Relaxed crystal structures

Li4Ti5O12 (C2/c), relaxed in r2SCAN+U:
{"group": "C2/c", "cell": {"a": 8.369, "b": 8.339, "c": 13.174, "beta": 107.93}, "sites": [["Li", "4c", 0.25, 0.25, 0], ["Li", "4e", 0, 0.8721, 0.25], ["Li", "8f", 0.1696, 0.3669, 0.583], ["Ti", "4a", 0, 0, 0], ["Ti", "8f", 0.0894, 0.2542, 0.1624], ["Ti", "8f", 0.1657, 0.4954, 0.8432], ["O", "8f", 0.009, 0.2323, 0.0131], ["O", "8f", 0.0736, 0.4876, 0.1723], ["O", "8f", 0.0929, 0.0107, 0.1581], ["O", "8f", 0.1457, 0.2658, 0.3231], ["O", "8f", 0.1827, 0.2692, 0.8316], ["O", "8f", 0.2398, 0.001, 0.0109]]}

Li4Sn5O12 (C2/c), relaxed in r2SCAN+U:
{"group": "C2/c", "cell": {"a": 8.771, "b": 8.773, "c": 13.673, "beta": 107.32}, "sites": [["Li", "4c", 0.25, 0.25, 0], ["Li", "4e", 0, 0.8732, 0.25], ["Li", "8f", 0.1701, 0.3648, 0.5773], ["Sn", "4a", 0, 0, 0], ["Sn", "8f", 0.0888, 0.2592, 0.1621], ["Sn", "8f", 0.1653, 0.4876, 0.8393], ["O", "8f", 0.0076, 0.2353, 0.0086], ["O", "8f", 0.0783, 0.4968, 0.1744], ["O", "8f", 0.0939, 0.0168, 0.1626], ["O", "8f", 0.1452, 0.2726, 0.3232], ["O", "8f", 0.1789, 0.258, 0.8334], ["O", "8f", 0.2391, 0.0028, 0.0075]]}

Li5Ti2V3O10 (P-1), relaxed in r2SCAN+U:
{"group": "P-1", "cell": {"a": 5.071, "b": 5.098, "c": 7.772, "alpha": 71.99, "beta": 71.81, "gamma": 80.41}, "sites": [["Li", "1a", 0, 0, 0], ["Li", "2i", 0.4745, 0.8967, 0.7241], ["Li", "2i", 0.4935, 0.272, 0.9066], ["Ti", "2i", 0.0177, 0.4035, 0.1919], ["V", "1h", 0.5, 0.5, 0.5], ["V", "2i", 0.0012, 0.1847, 0.599], ["O", "2i", 0.2239, 0.6316, 0.9562], ["O", "2i", 0.2316, 0.2635, 0.7475], ["O", "2i", 0.2338, 0.4599, 0.3484], ["O", "2i", 0.2397, 0.0709, 0.1593], ["O", "2i", 0.2404, 0.8367, 0.5674]]}

Mn2SnO4 (P4322), relaxed in r2SCAN+U:
{"group": "P4_322", "cell": {"a": 6.31, "c": 8.844}, "sites": [["Mn", "4a", 0, 0.2367, 0], ["Mn", "4c", 0.2511, 0.2511, 0.625], ["Sn", "4b", 0.5, 0.2422, 0], ["O", "8d", 0.0223, 0.2628, 0.2478], ["O", "8d", 0.2639, 0.4791, 0.0149]]}
